Relaxed surfaces of Mg2TiC2Zr3 (R3m)

Miller indices refer to the conventional cell with roughly a = 3.3 Å, c = 46.6 Å. A slab's termination, or an adsorbate's site, needn't be the most stable one. Unless it was free, the lattice is the bulk crystal's, which may come from another functional.

A (0001) slab (2 C, 2 Mg, 1 Ti and 3 Zr atoms), relaxed in RPBE with the first 4 atoms held:
8
Lattice="3.2975 0 0 -1.6487 2.8557 0 0 0 27.9241" pbc="T T F"
Mg 0 0 6.356
Ti 1.649 0.952 8.852
C 0 1.904 9.884
Zr 0 0 11.182
Mg 1.649 0.952 13.911
Zr 0 1.904 16.649
C 0 0 17.919
Zr 1.649 0.952 19.187

A (0001) slab with H added as an adsorbate (8 C, 1 H, 8 Mg, 4 Ti and 12 Zr atoms), relaxed in RPBE with the first 16 atoms held:
33
Lattice="6.5949 0 0 -3.2975 5.7114 0 0 0 27.9241" pbc="T T F"
Mg 0 0 6.356
Mg 3.297 0 6.356
Mg -1.649 2.856 6.356
Mg 1.649 2.856 6.356
Ti 1.649 0.952 8.852
Ti 4.946 0.952 8.852
Ti 0 3.808 8.852
Ti 3.297 3.808 8.852
C 0 1.904 9.884
C 3.297 1.904 9.884
C -1.649 4.759 9.884
C 1.649 4.759 9.884
Zr 0 0 11.182
Zr 3.297 0 11.182
Zr -1.649 2.856 11.182
Zr 1.649 2.856 11.182
Mg 1.649 0.951 13.914
Mg 4.946 0.952 13.919
Mg 0 3.808 13.914
Mg 3.298 3.808 13.914
Zr 0.007 1.908 16.647
Zr 3.29 1.908 16.647
Zr -1.649 4.759 16.641
Zr 1.649 4.751 16.647
C 0 0 17.917
C 3.297 0 17.917
C -1.649 2.856 17.917
C 1.649 2.856 17.917
Zr 1.649 0.942 19.185
Zr 4.946 0.952 19.166
Zr -0.008 3.812 19.185
Zr 3.306 3.812 19.185
H -1.649 4.759 20.214

A (0001) slab with H added as an adsorbate (8 C, 1 H, 8 Mg, 4 Ti and 12 Zr atoms), relaxed in RPBE with the first 16 atoms held:
33
Lattice="6.5949 0 0 -3.2975 5.7114 0 0 0 27.9241" pbc="T T F"
Mg 0 0 6.356
Mg 3.297 0 6.356
Mg -1.649 2.856 6.356
Mg 1.649 2.856 6.356
Ti 1.649 0.952 8.852
Ti 4.946 0.952 8.852
Ti 0 3.808 8.852
Ti 3.297 3.808 8.852
C 0 1.904 9.884
C 3.297 1.904 9.884
C -1.649 4.759 9.884
C 1.649 4.759 9.884
Zr 0 0 11.182
Zr 3.297 0 11.182
Zr -1.649 2.856 11.182
Zr 1.649 2.856 11.182
Mg 1.653 0.954 13.92
Mg 4.942 0.954 13.92
Mg 0 3.808 13.909
Mg 3.297 3.803 13.92
Zr 0 1.915 16.648
Zr -1.639 4.754 16.648
Zr 1.639 4.754 16.648
Zr 3.297 1.904 16.663
C 0 0 17.848
C 3.297 0.004 17.937
C 1.652 2.854 17.937
C 4.943 2.854 17.937
Zr 1.616 0.933 19.197
Zr 4.979 0.933 19.197
Zr 0 3.808 19.185
Zr 3.297 3.846 19.197
H 0 0 20.398

A (0001) slab with OH added as an adsorbate (8 C, 1 H, 8 Mg, 1 O, 4 Ti and 12 Zr atoms), relaxed in RPBE with the first 16 atoms held:
34
Lattice="6.5949 0 0 -3.2975 5.7114 0 0 0 27.9241" pbc="T T F"
Mg 0 0 6.356
Mg 3.297 0 6.356
Mg -1.649 2.856 6.356
Mg 1.649 2.856 6.356
Ti 1.649 0.952 8.852
Ti 4.946 0.952 8.852
Ti 0 3.808 8.852
Ti 3.297 3.808 8.852
C 0 1.904 9.884
C 3.297 1.904 9.884
C -1.649 4.759 9.884
C 1.649 4.759 9.884
Zr 0 0 11.182
Zr 3.297 0 11.182
Zr -1.649 2.856 11.182
Zr 1.649 2.856 11.182
Mg 1.649 0.944 13.912
Mg 4.946 0.944 13.916
Mg -0.001 3.801 13.912
Mg 3.299 3.801 13.912
Zr 0.011 1.897 16.632
Zr 3.287 1.897 16.632
Zr -1.649 4.747 16.63
Zr 1.649 4.734 16.632
C 1.649 2.843 17.909
C 4.946 2.848 17.91
C -0.005 5.695 17.91
C 3.303 5.695 17.91
Zr 4.946 0.939 19.122
Zr 1.649 0.931 19.189
Zr -0.007 3.798 19.189
Zr 3.304 3.798 19.189
O -1.649 4.748 20.537
H -1.649 4.75 21.505

A (0001) slab with OH added as an adsorbate (8 C, 1 H, 8 Mg, 1 O, 4 Ti and 12 Zr atoms), relaxed in RPBE with the first 16 atoms held:
34
Lattice="6.5949 0 0 -3.2975 5.7114 0 0 0 27.9241" pbc="T T F"
Mg 0 0 6.356
Mg 3.297 0 6.356
Mg -1.649 2.856 6.356
Mg 1.649 2.856 6.356
Ti 1.649 0.952 8.852
Ti 4.946 0.952 8.852
Ti 0 3.808 8.852
Ti 3.297 3.808 8.852
C 0 1.904 9.884
C 3.297 1.904 9.884
C -1.649 4.759 9.884
C 1.649 4.759 9.884
Zr 0 0 11.182
Zr 3.297 0 11.182
Zr -1.649 2.856 11.182
Zr 1.649 2.856 11.182
Mg 1.644 0.954 13.919
Mg 4.956 0.953 13.92
Mg 0.002 3.799 13.918
Mg 3.3 3.805 13.909
Zr 3.299 1.911 16.648
Zr -1.654 4.756 16.648
Zr 1.656 4.756 16.648
Zr 0.001 1.904 16.682
C 3.299 0 17.867
C -1.65 2.857 17.926
C 1.652 2.857 17.926
C -3.296 5.709 17.926
Zr 3.299 3.807 19.143
Zr 1.667 0.942 19.216
Zr 4.93 0.942 19.216
Zr 0.001 3.827 19.216
O 0.001 5.71 20.594
H 3.299 0 21.567

A (0001) slab (8 C, 8 Mg, 4 Ti and 12 Zr atoms), relaxed in RPBE with the first 16 atoms held:
32
Lattice="6.5949 0 0 -3.2975 5.7114 0 0 0 27.9241" pbc="T T F"
Mg 0 0 6.356
Mg 3.297 0 6.356
Mg -1.649 2.856 6.356
Mg 1.649 2.856 6.356
Ti 1.649 0.952 8.852
Ti 4.946 0.952 8.852
Ti 0 3.808 8.852
Ti 3.297 3.808 8.852
C 0 1.904 9.884
C 3.297 1.904 9.884
C -1.649 4.759 9.884
C 1.649 4.759 9.884
Zr 0 0 11.182
Zr 3.297 0 11.182
Zr -1.649 2.856 11.182
Zr 1.649 2.856 11.182
Mg 1.649 0.95 13.917
Mg 4.946 0.95 13.917
Mg 0 3.807 13.917
Mg 3.298 3.807 13.917
Zr 0 1.902 16.65
Zr 3.297 1.902 16.65
Zr 1.649 4.757 16.65
Zr -1.649 4.757 16.65
C 1.649 2.853 17.918
C 4.946 2.853 17.917
C 0 5.709 17.917
C 3.297 5.709 17.917
Zr 1.649 0.95 19.186
Zr 4.946 0.95 19.186
Zr 0 3.805 19.186
Zr 3.297 3.805 19.186
